Relaxed surfaces of VCo3Cu (R-3m)

Miller indices refer to the conventional cell with roughly a = 5.0 Å, c = 61.1 Å. A slab's termination, or an adsorbate's site, needn't be the most stable one. Unless it was free, the lattice is the bulk crystal's, which may come from another functional.

A (0001) slab (48 Co, 16 Cu and 16 V atoms), relaxed in r2SCAN:
80
Lattice="4.9867 0 0 -2.4933 4.3186 0 0 0 53.4514" pbc="T T F"
Cu 1.248 0.721 7.297
Cu 3.738 0.721 7.297
Cu 0 2.879 7.31
Cu 2.493 2.877 7.297
V 2.493 1.44 9.432
Co 0 1.452 9.407
Co -1.236 3.593 9.407
Co 1.236 3.593 9.407
Co -1.245 2.16 11.393
Co 1.245 2.16 11.393
Co 0 4.317 11.393
V 0 0 11.466
Co 1.277 0.737 13.442
Co 3.71 0.737 13.442
Co 2.493 2.844 13.442
V 0 2.879 13.485
V 0 0 15.386
Co -1.246 2.16 15.465
Co 1.246 2.16 15.465
Co 0 4.317 15.465
Co 0 1.441 17.482
Co -1.245 3.598 17.482
Co 1.245 3.598 17.482
V 2.493 1.44 17.567
Co 1.217 0.703 19.508
Co 3.77 0.703 19.508
V 0 2.879 19.455
Co 2.493 2.913 19.508
V 2.493 1.44 21.472
Co 0 1.448 21.55
Co -1.24 3.595 21.55
Co 1.24 3.595 21.55
V 0 0 23.48
Co -1.239 2.164 23.561
Co 1.239 2.164 23.561
Co 0 4.31 23.561
Cu 1.253 0.723 25.681
Cu 3.734 0.723 25.681
Cu 0 2.879 25.656
Cu 2.493 2.872 25.681
Cu 0 1.446 27.77
Cu 2.493 1.44 27.795
Cu -1.241 3.595 27.77
Cu 1.241 3.595 27.77
Co 2.493 0.009 29.89
Co 1.254 2.155 29.89
Co 3.733 2.155 29.89
V 0 0 29.972
Co 1.254 0.724 31.901
Co 3.733 0.724 31.901
Co 2.493 2.871 31.901
V 0 2.879 31.979
Co 0 1.405 33.943
Co -1.276 3.616 33.943
Co 1.276 3.616 33.943
V 2.493 1.44 33.997
V 0 2.879 35.884
Co 1.248 0.721 35.969
Co 3.738 0.721 35.969
Co 2.493 2.877 35.969
Co 2.493 0.001 37.987
Co 1.248 2.159 37.987
Co 3.739 2.159 37.987
V 0 0 38.065
V 2.493 1.44 39.967
Co 0 1.475 40.009
Co -1.216 3.581 40.009
Co 1.216 3.581 40.009
V 0 0 41.985
Co 2.493 0.002 42.058
Co 1.248 2.158 42.058
Co 3.739 2.158 42.058
Co 1.257 0.726 44.044
Co 3.729 0.726 44.044
V 0 2.879 44.02
Co 2.493 2.867 44.044
Cu 2.493 1.44 46.142
Cu 0 1.441 46.155
Cu -1.245 3.598 46.155
Cu 1.245 3.598 46.155
